Relaxed structures: Pm-3m YZn(111) on Fddd TiSi2(010)

1 cell of YZn(111) on 1 of TiSi2(010), with [1-10] along [100]; the film is strained by −2.2% and −4.9% in the plane and +3.0% along its normal. The learned potential PET-MAD placed the film on the substrate, for up to three pairs of terminations. DFT then relaxed up to 6 Å on each side of the interface, with the rest of the substrate held and the rest of the film rigid, and the same atoms of each slab alone.

The strained slab of Pm-3m YZn(111) alone (6 Y and 6 Zn atoms), relaxed in r2SCAN+rVV10:
12
Lattice="4.7772 0 0 2.3886 4.2541 0 0 0 25.6" pbc="T T F"
Y 1.308 0.724 7.247
Zn 3.698 2.149 8.29
Y 6.083 3.588 9.365
Zn 1.299 0.767 10.362
Y 3.692 2.197 11.489
Zn 6.085 3.628 12.475
Y 1.306 0.805 13.506
Zn 3.696 2.233 14.565
Y 6.082 3.655 15.597
Zn 1.303 0.826 16.761
Y 3.694 2.263 17.795
Zn 6.082 3.725 18.382

The interface (12 Si, 6 Ti, 6 Y and 6 Zn atoms), relaxed in r2SCAN+rVV10:
30
Lattice="4.7772 0 0 2.3886 4.2541 0 0 0 38.4" pbc="T T F"
Si 3.573 2.115 7.476
Ti 2.394 4.252 8.009
Si 5.971 2.13 8.751
Si 2.391 0 9.155
Ti 3.581 2.128 10.083
Si 4.777 0.001 10.766
Si 5.968 2.126 11.323
Ti 2.389 0.001 12.056
Si 3.583 2.127 12.78
Si 0 0 13.402
Ti 1.196 2.124 14.149
Si 4.779 4.25 14.821
Si 3.585 2.123 15.467
Ti 2.389 4.248 16.15
Si 1.201 2.122 16.884
Si 4.766 4.239 17.61
Ti 3.607 2.095 18.202
Si 7.11 4.198 18.858
Zn 1.286 2.05 19.479
Y 4.636 4.05 20.7
Zn 4.639 1.253 21.502
Y 2.225 2.621 22.661
Zn 4.608 4.019 23.837
Y 4.614 1.209 24.689
Zn 2.223 2.653 25.784
Y 4.614 4.08 26.799
Zn 4.615 1.253 27.919
Y 2.221 2.678 28.956
Zn 4.609 4.112 29.993
Y 4.605 1.275 31.003

The strained slab of Pm-3m YZn(111) alone (6 Y and 6 Zn atoms), relaxed in r2SCAN+rVV10:
12
Lattice="4.7772 0 0 2.3886 4.2541 0 0 0 25.6" pbc="T T F"
Zn 2.215 2.501 7.221
Y 4.613 3.966 7.88
Zn 4.617 1.157 8.777
Y 2.224 2.573 10.032
Zn 4.618 3.999 11.103
Y 4.613 1.178 12.135
Zn 2.222 2.611 13.153
Y 4.614 4.038 14.168
Zn 4.615 1.211 15.288
Y 2.221 2.636 16.325
Zn 4.608 4.07 17.362
Y 4.604 1.234 18.372
